Relaxed surfaces of SrV3O8 (C2/m)

Miller indices refer to the conventional cell with roughly a = 8.1 Å, b = 5.5 Å, c = 7.2 Å, beta = 94.5°. A slab's termination, or an adsorbate's site, needn't be the most stable one. Unless it was free, the lattice is the bulk crystal's, which may come from another functional.

A (11-2) slab (48 O, 6 Sr and 18 V atoms, net moment 6 μB), relaxed in r2SCAN+U with the first 28 atoms held:
72
Lattice="10.1122 0 0 -1.4333 11.5982 0 0 0 24.3676" pbc="T T F"
O 3.784 8.727 9.334
O 8.84 8.727 9.334
O 1.492 10.815 9.646
O 6.548 10.815 9.646
O 4.355 2.253 9.937
O 9.411 2.253 9.937
O 0.865 7.453 10.435
O 5.922 7.453 10.435
O 0.31 4.808 10.583
O 5.366 4.808 10.583
V -0.721 8.078 10.746
V 4.335 8.078 10.746
Sr 0 0 10.933
Sr 5.056 0 10.933
V 1.811 5.799 10.933
V 6.868 5.799 10.933
V 4.344 3.521 11.12
V 9.4 3.521 11.12
O 3.313 6.791 11.283
O 8.369 6.791 11.283
O 2.757 4.145 11.431
O 7.814 4.145 11.431
O -0.732 9.345 11.928
O 4.324 9.345 11.928
O 2.131 0.784 12.22
O 7.187 0.784 12.22
O -0.161 2.871 12.531
O 4.895 2.871 12.531
O 7.082 5.748 6.587
O 2.021 5.752 6.59
O 0.816 10.132 7.192
O 5.871 10.133 7.193
O 3.527 1.083 7.497
O 8.585 1.084 7.494
O 3.749 3.804 7.6
O 8.805 3.804 7.607
O 1.114 3.205 7.696
O 6.171 3.205 7.702
V 2.255 4.573 7.702
V 7.313 4.574 7.704
V 4.759 2.184 8.114
V 9.816 2.18 8.114
Sr 1.684 8.031 8.149
Sr 6.74 8.032 8.15
V 0.95 11.443 8.198
V 6.005 11.444 8.198
O 0.861 0.634 8.557
O 5.917 0.634 8.557
O 2.267 5.594 9.15
O 7.322 5.6 9.148
O 1.355 5.995 12.716
O 6.415 6.001 12.716
O 2.761 10.963 13.309
O 7.817 10.965 13.308
V 2.672 0.152 13.668
V 7.73 0.154 13.667
Sr 1.941 3.56 13.71
Sr 6.995 3.563 13.712
V -1.137 9.412 13.752
V 3.919 9.416 13.751
V 1.366 7.022 14.16
V 6.422 7.025 14.164
O 2.506 8.39 14.158
O 7.562 8.396 14.172
O -0.128 7.792 14.258
O 4.928 7.792 14.264
O 0.094 10.514 14.369
O 5.151 10.513 14.369
O 2.807 1.463 14.673
O 7.864 1.466 14.672
O 1.599 5.851 15.278
O 6.654 5.85 15.278

A (11-2) slab with H2O added as an adsorbate (2 H, 49 O, 6 Sr and 18 V atoms, net moment 6 μB), relaxed in r2SCAN+U with the first 22 atoms held:
75
Lattice="10.1122 0 0 -1.4333 11.5982 0 0 0 24.3676" pbc="T T F"
O 7.082 5.748 6.588
O 2.021 5.752 6.592
O 0.816 10.132 7.194
O 5.871 10.133 7.194
O 3.527 1.083 7.498
O 8.585 1.084 7.496
O 3.749 3.804 7.601
O 8.805 3.804 7.608
O 1.114 3.205 7.698
O 6.171 3.205 7.703
V 2.255 4.573 7.703
V 7.313 4.574 7.705
V 4.759 2.184 8.115
V 9.816 2.18 8.116
Sr 1.684 8.031 8.151
Sr 6.74 8.032 8.151
V 0.95 11.443 8.199
V 6.005 11.444 8.199
O 0.861 0.634 8.558
O 5.917 0.634 8.558
O 7.322 5.6 9.149
O 2.267 5.594 9.151
O 4.049 8.309 9.047
O 9.078 8.342 9.07
O 1.568 10.832 9.627
O 6.634 10.834 9.622
O 4.384 2.276 9.925
O 9.482 2.264 9.945
O 0.209 4.844 10.617
O 5.265 4.838 10.641
O 1.045 7.519 10.569
O 6.11 7.506 10.581
V 4.438 7.985 10.639
V -0.628 7.987 10.652
Sr 4.991 0.091 10.928
Sr 10.073 0.061 10.93
V 6.922 5.769 10.936
V 1.851 5.781 10.95
V 4.291 3.564 11.115
V 9.373 3.565 11.128
O 3.49 6.743 11.214
O 8.558 6.724 11.218
O 2.65 4.019 11.305
O 7.713 4.001 11.273
O 4.123 9.412 11.644
O -0.948 9.38 11.7
O 1.874 0.864 12.409
O 6.942 0.869 12.384
O 4.718 2.941 12.612
O -0.326 3.013 12.65
O 1.574 5.837 12.764
O 6.679 5.806 12.773
O 2.553 10.852 13.147
O 7.605 10.85 13.181
Sr 7.042 3.203 13.518
V 8.797 9.323 13.545
V 3.763 9.361 13.487
Sr 2.119 3.253 13.632
O 4.873 7.776 13.566
V 2.503 -0.001 13.709
V 7.565 0.02 13.703
O -0.207 7.761 13.673
V 6.292 7.006 14.038
V 1.269 7.041 14.053
O 7.482 8.318 14.239
O 2.451 8.356 14.17
O -0.123 10.369 14.306
O 4.941 10.387 14.292
O 2.784 1.159 14.829
O 7.817 1.216 14.801
O 3.498 4.727 15.209
H 4.364 5.158 15.335
O 6.036 6.078 15.345
O 1.18 6.19 15.424
H 2.85 5.338 15.605

A (11-2) slab with NH3 added as an adsorbate (3 H, 1 N, 48 O, 6 Sr and 18 V atoms, net moment 6 μB), relaxed in r2SCAN+U with the first 22 atoms held:
76
Lattice="10.1122 0 0 -1.4333 11.5982 0 0 0 24.3676" pbc="T T F"
O 7.082 5.748 6.588
O 2.021 5.752 6.592
O 0.816 10.132 7.194
O 5.871 10.133 7.194
O 3.527 1.083 7.498
O 8.585 1.084 7.496
O 3.749 3.804 7.601
O 8.805 3.804 7.608
O 1.114 3.205 7.698
O 6.171 3.205 7.703
V 2.255 4.573 7.703
V 7.313 4.574 7.705
V 4.759 2.184 8.115
V 9.816 2.18 8.116
Sr 1.684 8.031 8.151
Sr 6.74 8.032 8.151
V 0.95 11.443 8.199
V 6.005 11.444 8.199
O 0.861 0.634 8.558
O 5.917 0.634 8.558
O 7.322 5.6 9.149
O 2.267 5.594 9.151
O -1.012 8.309 9.058
O 4.035 8.33 9.058
O 1.575 10.831 9.622
O 6.629 10.836 9.625
O 4.399 2.263 9.93
O 9.474 2.275 9.939
O 0.209 4.848 10.649
O 5.259 4.837 10.625
O 1.051 7.513 10.59
O 6.107 7.509 10.572
V -0.626 7.984 10.65
V 4.436 7.986 10.643
Sr 5.007 0.069 10.925
Sr 10.055 0.088 10.943
V 6.912 5.773 10.935
V 1.859 5.777 10.954
V 4.294 3.56 11.108
V 9.359 3.566 11.127
O 3.499 6.737 11.22
O 8.547 6.729 11.21
O 2.648 4.004 11.274
O 7.701 4.001 11.266
O -0.983 9.403 11.654
O 4.144 9.395 11.676
O 1.888 0.853 12.403
O 6.942 0.867 12.39
O -0.359 2.985 12.646
O 4.713 2.961 12.617
O 1.629 5.803 12.788
O 6.665 5.803 12.764
O 2.575 10.852 13.156
O 7.613 10.867 13.2
Sr 7.039 3.208 13.512
O -0.172 7.786 13.528
V 3.775 9.344 13.518
V 8.808 9.331 13.509
Sr 2.075 3.214 13.582
O 4.885 7.768 13.65
V 7.565 0.027 13.717
V 1.086 11.588 13.706
V 1.262 7.048 14.028
V 6.328 6.998 14.056
O 7.524 8.312 14.221
O 2.456 8.361 14.194
O -0.102 10.356 14.29
O 4.955 10.393 14.311
O 2.784 1.151 14.834
O 7.805 1.231 14.812
O 6.155 6.069 15.365
O 1.054 6.258 15.409
H 4.196 4.935 15.544
N 3.355 4.369 15.649
H 2.668 4.996 16.062
H 3.574 3.669 16.35

A (11-2) slab (48 O, 6 Sr and 18 V atoms, net moment 6 μB), relaxed in r2SCAN+U with the first 22 atoms held:
72
Lattice="10.1122 0 0 -1.4333 11.5982 0 0 0 24.3676" pbc="T T F"
O 7.082 5.748 6.588
O 2.021 5.752 6.592
O 0.816 10.132 7.194
O 5.871 10.133 7.194
O 3.527 1.083 7.498
O 8.585 1.084 7.496
O 3.749 3.804 7.601
O 8.805 3.804 7.608
O 1.114 3.205 7.698
O 6.171 3.205 7.703
V 2.255 4.573 7.703
V 7.313 4.574 7.705
V 4.759 2.184 8.115
V 9.816 2.18 8.116
Sr 1.684 8.031 8.151
Sr 6.74 8.032 8.151
V 0.95 11.443 8.199
V 6.005 11.444 8.199
O 0.861 0.634 8.558
O 5.917 0.634 8.558
O 7.322 5.6 9.149
O 2.267 5.594 9.151
O -1.031 8.34 9.066
O 4.027 8.337 9.065
O 1.572 10.834 9.625
O 6.63 10.834 9.624
O 4.411 2.268 9.938
O 9.471 2.266 9.94
O 0.191 4.844 10.629
O 5.247 4.845 10.632
O 1.044 7.509 10.571
O 6.1 7.511 10.573
V -0.628 7.988 10.648
V 4.427 7.988 10.649
Sr 5.012 0.068 10.931
Sr 10.073 0.064 10.929
V 1.847 5.777 10.942
V 6.903 5.779 10.941
V 4.285 3.566 11.116
V 9.341 3.566 11.114
O 3.488 6.736 11.217
O 8.545 6.737 11.218
O 2.631 3.996 11.265
O 7.686 3.996 11.258
O -0.922 9.39 11.689
O 4.127 9.393 11.684
O 1.892 0.876 12.388
O 6.949 0.877 12.386
O -0.37 3.001 12.644
O 4.691 2.996 12.641
O 1.609 5.808 12.761
O 6.671 5.806 12.762
O 2.589 10.886 13.184
O 7.645 10.886 13.18
Sr 1.974 3.215 13.532
Sr 7.035 3.213 13.528
V 3.787 9.346 13.534
V 8.843 9.342 13.536
V 2.533 0.034 13.707
V 7.592 0.034 13.704
O -0.169 7.772 13.672
O 4.889 7.773 13.659
V 1.297 7.021 14.056
V 6.351 7.022 14.052
O 2.465 8.365 14.2
O 7.52 8.367 14.201
O -0.075 10.4 14.301
O 4.983 10.399 14.298
O 2.773 1.237 14.802
O 7.833 1.236 14.8
O 1.193 6.12 15.377
O 6.24 6.127 15.375
